Relaxed structures from a DFT study of randomly placed interstitial O atoms in Rh (Fm-3m); 5.8 per 100 lattice sites

They can include metastable forms, forms that only their symmetry keeps from distorting, and reference structures, such as a clean host or a free molecule. Many lattices were held, and may come from another functional. Learned potentials proposed many of the starting structures, and made any amorphous part.

A periodic cell (12 O and 208 Rh atoms), relaxed in PBEsol with the lattice free:
220
Lattice="3.8486 -9.5528 9.5729 3.8382 -7.6678 -11.5089 13.4425 5.7345 0.0138" pbc="T T T"
Rh 7.822 -5.888 -9.759
Rh 5.689 -7.641 -9.628
Rh 9.559 -3.89 -9.586
Rh 17.218 -3.838 -9.61
Rh 15.339 -1.944 -9.565
Rh 11.479 -5.755 -9.541
Rh 13.424 -3.833 -9.521
O 6.728 -4.803 -8.601
Rh 5.632 -9.522 -7.769
Rh 7.511 -7.522 -7.805
Rh 3.748 -7.679 -7.666
Rh 11.554 -7.662 -7.682
Rh 9.605 -5.77 -7.654
Rh 13.432 -5.749 -7.654
Rh 17.188 -5.733 -7.708
Rh 15.323 -3.842 -7.673
Rh 11.514 -3.882 -7.623
Rh 13.444 -1.926 -7.642
Rh 15.387 0 -7.61
Rh 5.552 -5.869 -7.518
Rh 7.841 -3.698 -7.5
O 8.694 -8.637 -6.738
Rh 5.514 -11.368 -5.927
Rh 11.569 -9.581 -5.785
Rh 7.248 -9.531 -5.788
Rh 13.444 -7.652 -5.756
Rh 17.196 -7.652 -5.776
Rh 7.697 -5.748 -5.754
Rh 15.325 -5.732 -5.772
Rh 5.749 -3.824 -5.764
Rh 13.45 -3.816 -5.768
Rh 17.187 -3.818 -5.759
Rh 13.429 -0.001 -5.751
Rh 5.613 -7.641 -5.7
Rh 3.772 -5.729 -5.702
Rh 11.588 -5.718 -5.733
Rh 9.664 -3.84 -5.721
Rh 7.689 -1.882 -5.726
Rh 11.548 -1.921 -5.746
Rh 15.32 -1.911 -5.746
Rh 15.352 1.893 -5.741
Rh 9.803 -7.525 -5.636
O 8.657 -10.52 -4.893
O 6.712 -12.414 -4.829
Rh 11.563 -11.48 -3.86
Rh 13.423 -9.569 -3.882
Rh 3.765 -7.694 -3.866
Rh 7.713 -7.674 -3.908
Rh 15.338 -7.636 -3.885
Rh 17.218 -5.783 -3.863
Rh 5.785 -5.72 -3.91
Rh 3.805 -3.851 -3.876
Rh 7.719 -3.824 -3.897
Rh 11.595 -3.826 -3.867
Rh 15.301 -3.837 -3.869
Rh 5.718 -1.888 -3.907
Rh 9.633 -1.941 -3.875
Rh 7.641 -0.008 -3.859
Rh 13.479 1.915 -3.865
Rh 9.652 -13.328 -3.821
Rh 15.335 -11.508 -3.849
Rh 5.694 -9.603 -3.763
Rh 17.233 -9.611 -3.816
Rh 11.611 -7.631 -3.817
Rh 9.649 -5.737 -3.848
Rh 13.473 -5.727 -3.849
Rh 13.434 -1.916 -3.84
Rh 11.54 0.001 -3.843
Rh 15.297 -0.019 -3.845
Rh 9.798 -9.445 -3.744
Rh 19.032 -7.803 -3.702
Rh 7.692 -11.444 -3.461
Rh 5.815 -3.717 -2.164
Rh 15.216 -9.444 -2.082
Rh 5.931 -7.516 -2.081
Rh 3.674 -5.893 -2.069
Rh 9.799 -3.936 -2.065
Rh 7.518 -1.797 -2.086
Rh 9.469 -0.133 -2.079
Rh 11.689 2.053 -2.059
Rh 17.358 -11.691 -2.013
Rh 11.61 -5.764 -1.96
Rh 17.093 -3.991 -2.045
Rh 9.613 -15.274 -1.907
Rh 11.548 -13.381 -1.94
Rh 15.293 -13.398 -1.932
Rh 5.69 -11.494 -1.851
Rh 13.433 -11.5 -1.939
Rh 21.109 -11.467 -1.919
Rh 9.701 -11.425 -1.895
Rh 11.58 -9.572 -1.9
Rh 19.171 -9.611 -1.883
Rh 7.718 -9.504 -1.857
Rh 9.638 -7.664 -1.938
Rh 17.25 -7.661 -1.885
Rh 13.439 -7.645 -1.92
Rh 15.327 -5.796 -1.918
Rh 7.718 -5.688 -1.946
Rh 1.908 -3.828 -1.924
Rh 13.465 -3.834 -1.918
Rh 15.308 -1.956 -1.922
Rh 3.814 -1.933 -1.934
Rh 11.57 -1.889 -1.937
Rh 5.7 0.012 -1.92
Rh 13.452 0.005 -1.909
Rh 13.508 3.851 -1.903
Rh 7.622 -13.404 -1.844
O 4.788 -8.606 -0.987
O 16.307 -10.514 -0.927
O 4.777 -4.806 -0.946
O 8.674 -2.856 -0.945
O 10.574 0.957 -0.942
Rh 9.762 -5.866 -0.187
Rh 9.494 -13.254 -0.15
Rh 7.26 -3.848 -0.056
Rh 7.637 -15.329 -0.004
Rh 7.713 -11.459 0.006
Rh 11.582 -11.477 0.01
Rh 9.66 -9.563 0.006
Rh 13.481 -9.607 -0.028
Rh 7.76 -7.682 0.017
Rh 11.58 -7.686 -0.022
Rh 15.391 -7.663 -0.022
Rh 19.232 -7.619 0.047
Rh 17.257 -5.766 0.033
Rh 13.467 -5.746 -0.012
Rh 15.352 -3.857 0.026
Rh 11.593 -3.779 -0.049
Rh 5.669 -1.854 0.008
Rh 13.499 -1.948 0.014
Rh 1.886 -1.846 -0.007
Rh 3.81 -0.01 -0.042
Rh 7.675 -0.008 -0.006
Rh 15.311 0.03 0.026
Rh 5.783 1.89 -0.044
Rh 13.47 1.948 0.012
Rh 11.524 3.76 0.025
Rh 3.661 -7.532 0.141
Rh 9.796 -1.739 0.144
Rh 15.204 -11.648 0.151
Rh 5.897 -9.693 0.151
Rh 17.444 -9.424 0.165
Rh 5.854 -5.975 0.165
Rh 3.676 -3.673 0.154
Rh 11.739 -0.098 0.173
Rh 9.43 2.044 0.158
O 8.667 -4.742 0.937
Rh 13.6 -7.811 1.775
Rh 11.412 -5.58 1.757
Rh 7.728 -1.924 1.844
Rh 7.686 -13.373 1.913
Rh 5.774 -11.5 1.933
Rh 9.625 -11.474 1.905
Rh 7.75 -9.589 1.931
Rh 11.541 -9.579 1.906
Rh 15.419 -9.586 1.92
Rh 9.645 -7.678 1.915
Rh 15.374 -5.742 1.925
Rh 5.687 -3.892 1.929
Rh 17.275 -3.857 1.931
Rh 1.862 -3.776 1.943
Rh 13.469 -3.818 1.932
Rh 3.799 -1.856 1.949
Rh 5.805 -0.024 1.902
Rh 11.508 1.922 1.927
Rh 13.464 -11.442 1.979
Rh 5.782 -7.757 1.966
Rh 17.296 -7.619 1.959
Rh 3.793 -5.716 1.962
Rh 11.628 -1.888 1.996
Rh 15.343 -1.898 1.977
Rh 9.614 0.042 1.964
Rh 13.483 0.033 1.976
Rh 7.631 -5.943 2.066
Rh 9.781 -3.628 2.055
O 12.507 -6.678 2.874
Rh 5.937 -2.09 3.653
Rh 7.69 -11.501 3.806
Rh 5.826 -9.62 3.798
Rh 9.585 -9.599 3.819
Rh 13.474 -9.561 3.835
Rh 3.877 -7.687 3.792
Rh 15.381 -7.651 3.839
Rh 5.787 -5.81 3.788
Rh 17.308 -5.762 3.8
Rh 9.657 -5.745 3.842
Rh 7.795 -3.869 3.779
Rh 3.805 -3.794 3.838
Rh 15.408 -3.777 3.835
Rh 11.506 0.024 3.848
Rh 15.332 0.062 3.831
Rh 7.72 -7.725 3.872
Rh 11.573 -3.806 3.894
Rh 9.63 -1.866 3.873
Rh 13.428 -1.897 3.853
Rh 11.378 -7.789 3.954
Rh 13.613 -5.582 3.997
Rh 4.005 -5.873 5.604
Rh 5.957 -3.988 5.561
Rh 17.489 -3.961 5.604
Rh 15.232 -1.739 5.63
Rh 5.821 -11.524 5.732
Rh 7.676 -9.591 5.749
Rh 5.825 -7.679 5.745
Rh 13.458 -7.657 5.724
Rh 7.751 -5.782 5.739
Rh 15.444 -5.698 5.729
Rh 9.62 -3.84 5.741
Rh 9.582 -7.678 5.773
Rh 11.535 -5.747 5.768
Rh 13.44 -3.787 5.796
Rh 11.512 -1.918 5.78
O 16.369 -2.857 6.695
Rh 11.519 -7.658 7.64
Rh 13.413 -5.801 7.633
Rh 5.79 -9.544 7.658
Rh 7.675 -7.63 7.66
Rh 9.608 -5.755 7.652
Rh 3.998 -7.47 7.804
Rh 15.264 -3.991 7.778

A periodic cell (12 O and 208 Rh atoms), relaxed in PBEsol with the lattice free:
220
Lattice="3.8433 -7.6638 -11.4926 -11.5101 3.8447 -7.6635 7.6726 11.5081 -3.8437" pbc="T T T"
O -0.932 6.741 -22.034
Rh -3.796 1.971 -21.057
Rh -1.905 3.866 -21.063
Rh 0.166 5.635 -20.925
Rh -5.685 -1.879 -19.18
Rh -3.815 3.896 -19.173
Rh -1.878 1.966 -19.146
Rh 0.006 3.846 -19.129
Rh -1.901 5.787 -19.142
Rh 1.936 5.791 -19.12
Rh 0.014 7.693 -19.141
Rh -3.962 0.202 -19.016
Rh 3.621 2.086 -17.36
Rh -0.001 1.931 -17.253
Rh -3.837 2.028 -17.297
Rh -1.931 3.908 -17.288
Rh -3.851 5.803 -17.258
Rh -1.922 7.71 -17.262
Rh 1.906 7.68 -17.252
Rh -0.001 9.616 -17.26
Rh -5.712 -3.834 -17.232
Rh -7.594 -1.924 -17.197
Rh -3.82 -1.929 -17.234
Rh -5.768 -0.034 -17.246
Rh -1.918 0.026 -17.235
Rh 5.675 3.842 -17.212
Rh 1.852 3.899 -17.23
Rh -0.015 5.792 -17.248
Rh 3.834 5.771 -17.231
Rh -1.951 11.474 -17.218
O 4.801 0.97 -16.305
Rh 0.133 -0.137 -15.478
Rh -5.596 1.788 -15.484
Rh -2.082 2.113 -15.482
Rh 1.921 -1.93 -15.378
Rh -3.825 -0.042 -15.367
Rh 1.879 1.914 -15.351
Rh -1.951 5.788 -15.386
Rh -3.816 7.685 -15.351
Rh -0.011 7.724 -15.385
Rh -0.016 -3.854 -15.32
Rh -3.84 -3.848 -15.318
Rh -5.744 -1.935 -15.317
Rh -1.918 -1.942 -15.336
Rh -7.635 -0.03 -15.335
Rh -3.866 3.929 -15.346
Rh -0.025 3.871 -15.349
Rh 3.844 3.852 -15.344
Rh 7.689 3.9 -15.293
Rh 1.896 5.781 -15.345
Rh 5.734 5.762 -15.311
Rh 3.796 7.658 -15.332
Rh -1.915 9.602 -15.34
Rh 1.894 9.583 -15.338
Rh 3.647 -0.081 -15.175
Rh 5.919 2.071 -15.181
O -0.966 1.005 -14.396
O -6.699 2.882 -14.371
Rh -0.174 -5.94 -13.578
Rh 2.125 -3.668 -13.583
Rh 2.07 3.707 -13.563
Rh -0.173 5.92 -13.585
Rh -1.94 7.751 -13.46
Rh -1.935 -3.836 -13.428
Rh -3.905 -1.959 -13.441
Rh -0.023 -1.915 -13.42
Rh -5.741 -0.018 -13.418
Rh 1.871 0.001 -13.359
Rh 5.795 0.077 -13.356
Rh -3.86 1.944 -13.412
Rh 3.866 1.905 -13.404
Rh -1.948 3.858 -13.42
Rh 5.764 3.89 -13.373
Rh 3.793 5.729 -13.436
Rh -3.772 5.813 -13.422
Rh 7.641 5.796 -13.376
Rh -5.692 7.654 -13.418
Rh 1.903 7.681 -13.428
Rh -3.812 9.608 -13.424
Rh -0.004 9.592 -13.423
Rh 3.792 9.6 -13.394
Rh -1.906 11.505 -13.411
Rh 3.853 -1.836 -13.316
Rh -2.136 -0.09 -13.338
Rh -7.771 1.712 -13.269
Rh 7.713 1.956 -13.35
Rh -5.601 4.018 -13.281
Rh 0.117 2.062 -13.24
Rh 9.466 3.977 -13.22
Rh 5.555 7.526 -13.213
O 1.129 -4.96 -12.607
O 0.9 4.779 -12.48
Rh -2.152 -1.796 -11.606
Rh -0.065 7.694 -11.552
Rh 0.035 -3.875 -11.527
Rh 3.875 -3.826 -11.491
Rh 1.946 -1.903 -11.515
Rh 5.735 -1.838 -11.479
Rh -7.677 -0.049 -11.452
Rh -3.943 0.029 -11.478
Rh -0.036 -0.023 -11.497
Rh 3.866 0.058 -11.486
Rh -9.605 1.884 -11.456
Rh -5.771 1.914 -11.497
Rh -1.98 1.878 -11.469
Rh 1.954 1.932 -11.471
Rh 5.755 1.968 -11.493
Rh -7.641 3.803 -11.541
Rh -3.8 3.848 -11.484
Rh 3.852 3.847 -11.499
Rh -5.654 5.759 -11.455
Rh -1.938 5.79 -11.506
Rh 9.598 5.801 -11.462
Rh -3.776 7.713 -11.539
Rh 7.701 7.668 -11.495
Rh -1.911 9.615 -11.522
Rh 1.872 9.601 -11.527
Rh -5.681 9.653 -11.502
Rh -3.793 11.522 -11.488
Rh 0.001 11.506 -11.508
Rh -1.894 13.409 -11.521
Rh 7.645 3.859 -11.445
Rh 5.745 5.727 -11.438
Rh 2.057 5.841 -11.402
Rh 3.8 7.683 -11.449
Rh 2.146 -5.932 -11.335
Rh -0.198 3.72 -11.315
Rh -7.442 7.552 -11.303
O -1.081 -2.831 -10.44
Rh 3.925 9.677 -9.775
Rh 1.967 0.047 -9.668
Rh -7.713 5.557 -9.651
Rh 1.709 7.574 -9.709
Rh -5.517 7.862 -9.676
Rh 1.987 -3.877 -9.584
Rh 3.854 -1.919 -9.605
Rh -5.792 0.004 -9.577
Rh -1.951 -0.012 -9.581
Rh 5.768 0.054 -9.594
Rh -7.663 1.913 -9.587
Rh -3.901 1.909 -9.616
Rh -0.026 1.871 -9.569
Rh 3.865 1.984 -9.622
Rh -9.542 3.792 -9.628
Rh -5.733 3.803 -9.582
Rh 1.919 3.847 -9.6
Rh 5.761 3.84 -9.565
Rh -2.012 3.857 -9.57
Rh 3.883 5.742 -9.565
Rh 7.681 5.746 -9.587
Rh -3.827 5.767 -9.561
Rh -0.084 5.764 -9.615
Rh -1.934 7.695 -9.591
Rh 5.797 7.673 -9.612
Rh -0.036 9.605 -9.606
Rh -3.78 9.669 -9.594
Rh -1.869 11.514 -9.596
Rh 1.883 11.511 -9.613
Rh -0.017 13.43 -9.601
Rh 0.246 -1.847 -9.505
O -6.666 6.759 -8.598
O 2.842 8.641 -8.605
Rh 0.219 -0.152 -7.779
Rh 3.743 0.17 -7.845
Rh -2.07 2.025 -7.821
Rh -11.293 3.944 -7.835
Rh -0.038 3.911 -7.783
Rh 1.899 5.754 -7.759
Rh 2.023 -2.019 -7.673
Rh -1.871 -1.907 -7.682
Rh -3.868 0.027 -7.707
Rh -5.767 1.906 -7.659
Rh 1.885 1.956 -7.72
Rh 5.763 1.953 -7.677
Rh -3.869 3.81 -7.659
Rh 3.873 3.842 -7.695
Rh 5.856 5.713 -7.698
Rh -1.956 5.766 -7.687
Rh -0.042 7.686 -7.679
Rh 7.685 7.654 -7.664
Rh -1.962 9.612 -7.718
Rh 3.754 11.441 -7.691
Rh -0.079 11.579 -7.685
Rh 1.849 13.39 -7.703
Rh -7.667 3.807 -7.638
Rh 4.046 7.521 -7.607
Rh -3.828 7.691 -7.645
Rh 5.741 9.524 -7.624
Rh -5.623 5.608 -7.489
Rh 1.706 9.738 -7.525
O -0.947 0.906 -6.701
Rh 1.872 3.83 -5.957
Rh 2.094 -0.175 -5.891
Rh 4.075 5.801 -5.859
Rh 2.079 7.507 -5.914
Rh 3.865 1.951 -5.759
Rh -0.035 2.318 -5.779
Rh -2.005 3.889 -5.755
Rh -0.015 5.778 -5.803
Rh 5.835 7.641 -5.757
Rh -1.916 7.674 -5.799
Rh 3.787 9.578 -5.771
Rh 0.011 -1.962 -5.732
Rh -3.858 1.897 -5.735
Rh -5.775 3.781 -5.709
Rh -3.827 5.726 -5.746
Rh 7.686 9.53 -5.714
Rh 5.708 11.465 -5.737
Rh -2.046 -0.129 -5.556
O 0.953 0.931 -4.817
O 2.925 4.81 -4.692
Rh 5.605 9.453 -3.973
Rh -1.905 1.936 -3.87
Rh 0.069 3.948 -3.837
Rh 3.83 7.652 -3.823
Rh -0.145 -0.158 -3.666
Rh 2.072 2.076 -3.736
Rh 1.78 5.954 -3.664
Rh 0.068 1.96 -1.972
Rh 1.932 3.913 -1.879

A periodic cell (12 O and 208 Rh atoms), relaxed in PBEsol with the lattice free:
220
Lattice="0.0062 7.6572 11.49 -0.0031 -11.5023 7.6709 15.3521 0.0067 0.0038" pbc="T T T"
O 14.45 -0.932 1.003
Rh 9.471 -0.181 1.713
Rh 11.509 -2.022 1.832
Rh 3.779 -1.978 1.927
Rh 7.637 -1.987 1.899
Rh 1.96 -0.013 1.926
Rh 13.052 0.022 1.936
Rh 0.191 -2.076 2.1
Rh 5.53 -0.176 2.052
O 10.5 0.93 2.912
O 14.457 0.972 2.887
Rh 9.752 -2.087 3.65
Rh 7.475 0.143 3.685
Rh 1.93 -5.758 3.841
Rh 13.452 -5.718 3.844
Rh 3.87 -3.837 3.796
Rh 7.702 -3.827 3.82
Rh 11.577 -3.842 3.824
Rh 13.474 -1.938 3.845
Rh 9.621 -5.688 3.863
Rh 0.024 -3.872 3.878
Rh 2.006 -1.976 3.902
Rh 5.736 -1.977 3.859
Rh 3.792 -0.026 3.908
Rh 1.933 1.911 3.85
Rh 5.671 1.944 3.864
Rh 0.194 -0.168 3.997
Rh 9.414 2.051 4.026
Rh 13.316 2.064 4.001
Rh 11.626 -0.14 4.06
O 8.673 -0.927 4.724
Rh 4.015 -5.604 5.569
Rh 1.512 -7.657 5.725
Rh 5.793 -7.601 5.728
Rh 9.619 -7.611 5.736
Rh 13.459 -7.638 5.731
Rh 7.699 -5.708 5.737
Rh 11.528 -5.712 5.727
Rh 5.692 3.822 5.747
Rh 15.299 -5.671 5.751
Rh 1.954 -3.851 5.753
Rh 5.789 -3.829 5.768
Rh 9.606 -3.813 5.759
Rh 13.431 -3.802 5.772
Rh 0.039 -1.958 5.795
Rh 3.87 -1.954 5.791
Rh 11.521 -1.95 5.808
Rh 1.958 -0.039 5.821
Rh 5.719 -0.008 5.767
Rh 13.501 -0.013 5.797
Rh 0.074 1.868 5.786
Rh 3.805 1.9 5.771
Rh 7.575 1.9 5.786
Rh 11.531 1.96 5.827
Rh 1.907 3.814 5.753
Rh 9.568 3.802 5.808
Rh 7.555 -2.017 5.884
Rh 9.714 0.155 5.925
Rh 13.623 3.712 5.949
O 2.914 -6.715 6.671
Rh 13.436 -9.575 7.645
Rh 1.99 -9.536 7.615
Rh 5.741 -9.464 7.562
Rh 11.529 -7.58 7.63
Rh 13.428 -5.751 7.61
Rh 9.607 -5.717 7.639
Rh 0.027 -3.796 7.629
Rh 9.595 -9.455 7.681
Rh 7.684 -7.58 7.654
Rh 15.294 -7.61 7.685
Rh 5.773 -5.736 7.682
Rh 3.858 -3.83 7.684
Rh 7.672 -3.846 7.687
Rh 11.515 -3.833 7.653
Rh 1.944 -1.929 7.681
Rh 5.737 -1.924 7.702
Rh 9.555 -1.916 7.654
Rh 13.46 -1.896 7.669
Rh 0.026 -0.031 7.706
Rh 3.822 -0.025 7.684
Rh 7.629 0.009 7.681
Rh 11.564 0.05 7.666
Rh 1.928 1.874 7.687
Rh 5.691 1.897 7.663
Rh 9.575 1.943 7.704
Rh 13.495 1.859 7.717
Rh 0.07 3.796 7.717
Rh 3.768 3.778 7.669
Rh 7.597 3.765 7.653
Rh 11.528 3.781 7.697
Rh 3.992 -7.773 7.835
Rh 1.822 -5.587 7.796
O 6.737 -10.618 8.68
Rh 0.173 -9.423 9.426
Rh 11.553 -9.412 9.41
Rh 13.609 -3.95 9.402
Rh 11.409 -1.764 9.404
Rh 9.567 -7.536 9.536
Rh 9.579 -3.877 9.532
Rh 5.704 0.007 9.543
Rh 9.568 0.027 9.539
Rh 7.628 1.937 9.541
Rh 3.823 -9.616 9.631
Rh 1.977 -7.64 9.58
Rh 5.777 -7.639 9.642
Rh 13.441 -7.624 9.584
Rh 0.052 -5.778 9.589
Rh 3.848 -5.723 9.587
Rh 7.645 -5.722 9.602
Rh 11.535 -5.724 9.567
Rh 1.919 -3.783 9.599
Rh 5.753 -3.818 9.594
Rh 0.022 -1.905 9.586
Rh 3.822 -1.909 9.582
Rh 7.663 -1.915 9.566
Rh 1.934 -0.012 9.601
Rh 13.469 -0.007 9.6
Rh 0.042 1.882 9.603
Rh 3.807 1.898 9.587
Rh 11.535 1.888 9.592
Rh 13.492 3.746 9.555
Rh 1.925 3.814 9.607
Rh 5.691 3.768 9.602
Rh 9.57 3.764 9.571
Rh 7.607 5.61 9.557
Rh 0.029 5.723 9.556
Rh 3.779 5.719 9.606
Rh 7.837 -9.405 9.68
Rh 11.626 5.518 9.661
O 12.477 -2.903 10.535
Rh 9.741 -2.072 11.339
Rh 7.534 0.134 11.322
Rh 7.741 7.404 11.331
Rh 11.335 -7.755 11.377
Rh 13.591 -5.608 11.382
Rh 5.733 -1.881 11.446
Rh 9.611 5.626 11.429
Rh 13.381 5.558 11.376
Rh 0.032 -7.673 11.507
Rh 3.819 -7.653 11.504
Rh 7.61 -7.643 11.519
Rh 1.922 -5.765 11.485
Rh 9.548 -5.756 11.481
Rh 5.708 -5.734 11.493
Rh 0.054 -3.809 11.486
Rh 3.784 -3.82 11.452
Rh 7.647 -3.812 11.484
Rh 1.923 -1.893 11.502
Rh 0.049 0.029 11.507
Rh 3.842 0.005 11.487
Rh 11.525 0.02 11.475
Rh 1.938 1.911 11.499
Rh 5.716 1.929 11.482
Rh 9.6 1.876 11.46
Rh 13.469 1.902 11.502
Rh 11.526 3.718 11.494
Rh 0.038 3.8 11.498
Rh 3.819 3.821 11.499
Rh 7.659 3.778 11.482
Rh 1.906 5.729 11.504
Rh 5.708 5.686 11.491
Rh 3.818 7.606 11.505
Rh 13.574 -1.752 11.624
Rh 11.388 -4.014 11.674
O 12.47 -6.697 12.526
O 8.651 -0.966 12.451
Rh 7.745 -5.871 13.27
Rh 5.558 -3.708 13.255
Rh 9.598 3.744 13.346
Rh 0.023 -5.759 13.42
Rh 3.797 -5.772 13.398
Rh 1.919 -3.879 13.369
Rh 13.49 -3.822 13.392
Rh 0.028 -1.916 13.389
Rh 3.804 -1.874 13.385
Rh 11.543 -1.859 13.384
Rh 1.929 0.023 13.406
Rh 5.806 0.011 13.359
Rh 13.43 0.055 13.417
Rh 0.007 1.917 13.404
Rh 3.866 1.938 13.358
Rh 7.703 1.905 13.377
Rh 11.577 1.937 13.428
Rh 1.963 3.759 13.414
Rh 5.763 3.828 13.388
Rh 13.48 3.819 13.422
Rh 9.517 -3.795 13.465
Rh 11.307 -5.646 13.633
Rh 7.516 -2.041 13.569
Rh 9.765 0.158 13.555
O 6.662 -4.777 14.417
Rh 11.669 -3.642 15.206
Rh 1.801 -2.084 15.174
Rh 15.316 0.027 15.237
Rh 4.029 0.165 15.151
Rh 9.359 -5.906 15.282
Rh 1.927 -5.776 15.324
Rh 3.818 -3.862 15.3
Rh 15.322 -3.884 15.316
Rh 13.473 -1.871 15.295
Rh 9.633 -1.844 15.344
Rh 7.695 0.031 15.32
Rh 5.862 1.959 15.264
Rh 13.443 -5.775 15.35
Rh 5.72 -1.903 15.366
Rh 11.576 0.031 15.367
Rh 5.559 -5.932 15.473
Rh 7.795 -3.685 15.541
O 10.548 -4.776 16.29
O 2.921 -0.931 16.261
Rh 1.94 -3.856 17.194
Rh 5.746 -3.922 17.25
Rh 13.427 -3.857 17.239
Rh 15.286 -1.947 17.165
Rh 11.551 -1.869 17.259
Rh 7.691 -1.804 17.271
Rh 9.525 -3.597 17.396
Rh 3.977 -2.106 17.35
Rh 0.164 -3.681 18.996
Rh 11.498 -3.874 19.073
